Relaxed surfaces of LiMn2Al8 (Pbam)

Miller indices refer to the conventional cell with roughly a = 12.3 Å, b = 14.1 Å, c = 4.0 Å. A slab's termination, or an adsorbate's site, needn't be the most stable one. Unless it was free, the lattice is the bulk crystal's, which may come from another functional.

A (331) slab (160 Al, 20 Li and 40 Mn atoms, net moment 103.6 μB), relaxed in r2SCAN with the first 76 atoms held:
220
Lattice="17.1364 0 0 8.0104 17.1076 0 0 0 27.1295" pbc="T T F"
Li 13.002 14.417 11.247
Al 18.02 15.715 11.245
Al 11.975 0.6 11.432
Mn 3.241 0.929 11.443
Al 13.304 3.491 11.448
Al 18.851 9.147 11.443
Mn 21.373 9.709 11.406
Al 0.736 0.318 11.469
Al 20.191 12.032 11.469
Al 8.302 7.974 11.714
Mn 10.448 9.321 11.723
Mn 9.453 0.849 11.937
Al 15.535 5.465 11.911
Al 15.359 16.425 11.866
Al 22.592 13.939 12.077
Al 18.146 6.564 12.28
Al 8.117 14.832 12.381
Al 3.67 7.457 12.584
Mn 8.799 3.44 12.724
Al 10.727 15.931 12.75
Al 10.903 4.971 12.795
Mn 15.815 12.074 12.938
Al 17.96 13.421 12.947
Al 4.948 0.798 13.213
Mn 15.011 3.359 13.218
Al 6.277 3.688 13.229
Al 17.516 3.97 13.192
Al 6.071 9.363 13.192
Al 7.412 12.249 13.218
Mn 22.026 11.687 13.255
Al 8.243 5.681 13.416
Li 13.261 6.979 13.414
Al 13.509 1.338 13.517
Al 14.647 9.897 13.508
Al 13.309 12.358 13.481
Li 20.235 15.479 13.505
Al 7.791 1.432 13.565
Al 16.359 1.432 13.565
Al 2.073 1.525 13.613
Li 3.357 4.492 13.624
Al 10.283 7.614 13.649
Al 11.796 9.986 13.565
Al 20.364 9.986 13.565
Al 8.946 10.074 13.622
Li 10.332 12.993 13.716
Al 15.35 14.29 13.714
Al 10.634 2.066 13.917
Al 16.181 7.722 13.912
Mn 18.702 8.284 13.875
Al 17.521 10.608 13.938
Al 23.212 16.001 13.938
Al 17.315 16.283 13.9
Mn 8.582 16.612 13.911
Al 5.632 6.55 14.183
Mn 7.778 7.897 14.191
Al 12.689 15 14.335
Al 12.865 4.04 14.38
Mn 14.793 16.532 14.405
Al 19.922 12.514 14.546
Al 15.476 5.14 14.749
Al 22.583 13.407 14.85
Al 18.136 6.033 15.052
Mn 6.129 2.015 15.193
Al 8.057 14.507 15.218
Al 8.233 3.546 15.263
Mn 13.145 10.65 15.407
Al 15.29 11.997 15.415
Mn 12.341 1.935 15.687
Al 3.607 2.264 15.698
Al 14.846 2.546 15.661
Al 20.538 7.939 15.66
Mn 19.356 10.263 15.724
Al 21.878 10.825 15.686
Al 10.288 16.481 15.681
Al 5.572 4.257 15.884
Li 10.59 5.554 15.882
Al 11.06 16.842 7.192
Mn 14.189 6.386 7.518
Al 5.608 0.479 7.586
Mn 21.112 14.818 7.754
Al 8.075 1.992 8.039
Mn 3.04 6.283 8.019
Al 16.102 7.945 8.097
Mn 10.237 14.669 8.102
Al 11.687 6.512 8.205
Al 12.809 15.102 8.156
Al 23.105 16.346 8.27
Al 9.947 4.044 8.423
Al 5.597 6.745 8.407
Al 13.456 8.629 8.366
Al 13.49 4.233 8.537
Al 4.497 4.285 8.514
Al 8.824 12.68 8.49
Al 18.615 15.152 8.523
Al 15.489 10.509 8.629
Al 11.594 12.582 8.574
Al 16.988 12.781 8.614
Al 18.858 4.128 8.655
Al 7.245 4.471 8.735
Li 18.386 9.914 8.75
Al 20.111 12.681 8.717
Al 20.559 17.092 8.71
Li 17.483 1.032 8.777
Mn 7.027 10.942 8.771
Al 14.302 12.952 8.761
Al 3.419 1.778 8.943
Li 8.501 7.236 8.941
Al 14.522 1.789 9.027
Mn 5.886 2.387 9.015
Al 21.555 10.515 8.962
Li 15.604 15.677 8.958
Al 15.963 5.37 9.087
Al 22.887 13.624 9.173
Mn 12.028 2.365 9.269
Al 10.916 9.624 9.257
Mn 13.078 10.814 9.287
Al 9.946 0.686 9.368
Al 18.167 7.026 9.536
Al 8.118 15.333 9.536
Al 20.766 7.994 9.789
Al 10.811 16.267 9.911
Mn 11.551 4.862 10.104
Al 6.257 8.758 10.123
Al 5.382 0.286 10.317
Al 13.623 6.485 10.281
Mn 18.466 13.466 10.412
Al 20.615 14.902 10.477
Mn 17.68 4.798 10.704
Al 3.079 5.409 10.722
Mn 7.609 13.106 10.703
Al 10.098 13.731 10.712
Al 7.59 2.275 10.818
Al 8.941 5.118 10.8
Al 10.929 7.115 10.892
Al 8.871 10.994 10.925
Al 16.131 2.795 10.978
Al 5.92 11.407 11.045
Al 15.962 13.757 11.028
Al 1.87 2.847 11.093
Al 10.452 2.881 11.067
Li 15.906 8.552 11.138
Al 12.94 9.05 11.146
Al 17.309 11.326 11.073
Al 14.479 11.398 11.111
Al 4.69 2.992 11.165
Li 5.97 5.908 11.335
Al 11.664 11.559 11.253
Li 22.872 16.915 11.276
Li 17.622 14.063 15.794
Li 17.857 3.056 15.854
Al 11.928 8.413 15.877
Al 13.712 0.017 16.036
Al 9.114 8.573 16.018
Al 10.652 10.921 15.983
Li 7.686 11.419 15.992
Al 18.902 16.979 15.964
Al 7.63 6.214 16.102
Al 6.283 8.645 16.057
Al 17.672 8.565 16.084
Al 13.14 17.09 16.063
Al 16.587 0.069 16.151
Al 14.722 8.977 16.204
Al 12.664 12.856 16.237
Al 7.992 0.588 16.311
Al 14.651 14.854 16.33
Al 13.495 6.241 16.418
Mn 15.983 6.866 16.426
Al 20.514 14.562 16.407
Mn 23.049 15.173 16.425
Al 2.978 5.07 16.653
Mn 5.126 6.506 16.718
Al 10.2 2.578 16.813
Al 9.969 13.487 16.849
Al 17.335 11.213 17.007
Mn 12.042 15.109 17.026
Al 12.782 3.704 17.219
Al 19.963 11.977 17.341
Al 15.474 4.639 17.594
Al 22.562 12.945 17.593
Al 5.636 2.178 17.761
Mn 10.515 9.158 17.843
Mn 3.554 0.498 17.86
Al 12.676 10.347 17.873
Al 17.842 6.347 17.957
Al 7.63 14.601 18.043
Mn 9.696 0.477 18.115
Al 1.06 1.075 18.102
Al 12.163 1.086 18.187
Li 7.988 4.294 18.172
Al 19.174 9.457 18.168
Li 15.091 12.735 18.189
Li 15.236 1.832 18.353
Al 3.033 2.879 18.419
Al 9.29 7.019 18.368
Al 3.482 7.29 18.412
Mn 16.566 9.029 18.359
Li 5.206 10.057 18.38
Al 16.347 15.501 18.394
Al 6.605 7.19 18.515
Al 8.104 9.463 18.5
Al 21.871 15.843 18.475
Al 4.977 4.819 18.607
Al 14.768 7.291 18.639
Al 11.998 7.389 18.556
Al 10.102 15.739 18.593
Al 19.095 15.687 18.616
Al 17.995 13.226 18.723
Al 13.645 15.927 18.706
Al 10.136 11.342 18.763
Al 17.624 3.625 18.859
Al 11.905 13.46 18.925
Al 10.783 4.869 18.973
Mn 13.355 5.302 19.027
Al 7.49 12.026 19.032
Al 7.507 0.872 19.09
Mn 20.552 13.688 19.11
Mn 2.481 5.153 19.376
Al 9.974 2.385 19.543
Mn 9.403 13.585 19.612
Al 12.533 3.129 19.938

A (041) slab (128 Al, 16 Li and 32 Mn atoms, net moment 87.5 μB), relaxed in r2SCAN:
176
Lattice="12.5055 0 0 0 21.5314 0 0 0 25.0307" pbc="T T F"
Al 12.419 3.928 6.99
Mn 8.227 1.206 7.188
Mn 10.542 11.959 7.196
Mn 0.627 1.507 7.312
Mn 5.771 12.44 7.408
Al 6.537 9.779 7.527
Al 10.538 14.554 7.54
Al 12.23 20.484 7.51
Al 8.241 3.779 7.567
Li 8.168 6.933 8.129
Li 10.558 17.617 8.103
Al 10.341 2.137 8.201
Al 9.734 20.86 8.228
Al 6.173 2.18 8.305
Al 9.033 10.09 8.26
Al 12.086 10.182 8.279
Al 0.068 12.941 8.334
Al 8.464 12.924 8.263
Al 6.682 20.966 8.258
Al 8.228 15.681 8.411
Al 10.439 5.002 8.529
Al 11.419 7.522 8.525
Al 5.127 7.582 8.474
Al 7.365 18.248 8.489
Al 1.13 18.319 8.45
Al 5.988 4.971 8.574
Al 4.204 10.263 8.559
Al 0.267 15.703 8.56
Al 2.065 20.961 8.559
Al 5.62 16.277 9.048
Al 0.65 5.58 9.149
Al 2.861 16.308 9.119
Al 2.04 3.056 9.243
Al 3.39 5.563 9.15
Li 1.965 8.225 9.271
Al 4.234 13.842 9.278
Li 4.293 18.917 9.259
Mn 12.139 3.242 9.39
Mn 6.641 14.019 9.407
Al 4.099 0.78 9.594
Mn 4.427 3.28 9.564
Al 2.136 11.527 9.608
Mn 1.84 14.024 9.565
Al 12.427 0.847 9.685
Al 6.347 11.64 9.751
Al 8.267 1.073 9.912
Al 10.5 11.824 9.932
Mn 8.182 19.962 10.029
Mn 10.56 9.204 10.084
Mn 0.22 19.996 10.149
Mn 6.007 9.263 10.163
Al 6.883 6.84 10.63
Al 11.886 17.565 10.589
Li 8.226 4.189 10.687
Al 9.557 6.927 10.659
Li 10.546 14.92 10.665
Al 9.222 17.726 10.66
Al 8.463 10.031 11.023
Al 10.278 20.787 10.988
Al 10.468 2.159 11.113
Al 11.337 4.793 11.143
Al 4.236 7.5 11.136
Al 0.019 10.188 11.082
Al 8.3 12.934 11.138
Al 7.425 15.57 11.126
Al 2.019 18.249 11.103
Al 6.525 18.182 11.111
Al 6.23 20.96 11.052
Al 6.023 2.207 11.222
Al 12.23 7.414 11.156
Al 0.238 12.967 11.231
Al 1.16 15.596 11.239
Al 5.109 4.846 11.263
Al 4.215 10.7 11.601
Al 2.039 21.448 11.577
Al 0.632 2.727 11.72
Al 5.628 13.506 11.733
Al 3.348 2.72 11.764
Al 2.912 13.47 11.773
Mn 12.118 0.38 12.087
Li 2.054 5.554 12.094
Mn 6.642 11.168 12.138
Li 4.209 16.321 12.088
Mn 4.382 0.444 12.155
Mn 1.87 11.208 12.178
Al 4.158 19.46 12.326
Al 2.079 8.692 12.369
Al 6.25 8.791 12.521
Al 12.503 19.536 12.509
Al 10.411 8.868 12.704
Al 8.331 19.635 12.662
Li 8.307 1.242 12.936
Mn 5.865 6.416 12.944
Mn 10.635 6.352 12.875
Li 10.461 12.006 12.943
Mn 8.122 17.119 12.853
Mn 0.389 17.159 12.893
Al 6.885 4.069 13.311
Al 9.601 4.076 13.267
Al 11.881 14.821 13.298
Al 9.165 14.857 13.257
Al 10.468 17.628 13.429
Al 8.292 6.879 13.454
Al 11.361 1.949 13.767
Al 12.276 4.589 13.808
Al 7.413 12.731 13.792
Al 6.491 15.36 13.8
Al 5.084 2.003 13.887
Al 4.216 4.637 13.918
Al 0.272 10.145 13.92
Al 8.272 10.078 13.927
Al 1.172 12.757 13.905
Al 2.047 15.393 13.893
Al 6.272 18.139 13.948
Al 10.489 20.827 13.895
Al 5.978 20.913 13.875
Al 12.483 7.367 13.979
Al 4.026 7.54 14.042
Al 2.21 18.297 14.008
Li 1.973 2.607 14.344
Al 2.969 10.601 14.37
Al 5.633 10.762 14.442
Li 4.293 13.408 14.366
Al 3.304 21.401 14.372
Al 0.63 21.488 14.401
Mn 6.472 8.331 14.881
Mn 4.307 19.123 14.947
Mn 12.26 19.064 14.868
Mn 1.929 8.365 15.001
Al 2.014 5.723 15.119
Al 4.247 16.503 15.098
Al 6.174 5.949 15.345
Al 0.095 16.687 15.279
Al 10.351 6.016 15.437
Al 8.389 16.8 15.423
Mn 10.68 3.515 15.467
Mn 8.093 14.303 15.466
Mn 5.886 3.554 15.641
Mn 0.388 14.308 15.624
Al 8.293 3.74 15.788
Li 10.546 9.41 15.772
Al 10.486 14.485 15.752
Li 8.218 20.102 15.76
Al 6.903 1.216 15.882
Al 9.643 1.233 15.881
Al 9.114 12.019 15.912
Al 11.873 12.051 15.983
Al 4.186 1.794 16.501
Al 12.24 1.824 16.457
Al 8.318 7.366 16.472
Al 1.113 10.079 16.541
Al 6.52 12.625 16.471
Al 10.457 18.064 16.472
Al 5.166 20.805 16.506
Al 7.383 10.008 16.58
Al 1.975 12.646 16.619
Al 11.38 20.745 16.556
Al 12.426 4.616 16.726
Al 6.32 15.386 16.697
Al 4.089 4.659 16.83
Al 0.429 7.361 16.772
Al 3.482 7.467 16.802
Al 2.211 15.403 16.767
Al 5.833 18.145 16.752
Al 2.78 18.238 16.771
Li 4.305 10.711 16.928
Li 1.915 21.394 16.902
Al 1.988 3.017 17.463
Al 5.977 7.844 17.521
Al 4.285 13.774 17.491
Al 0.284 18.548 17.504
Mn 12.024 15.887 17.623
Mn 6.88 5.288 17.718
Mn 1.974 5.589 17.843
Mn 4.289 16.368 17.835
Al 6.166 2.867 18.041
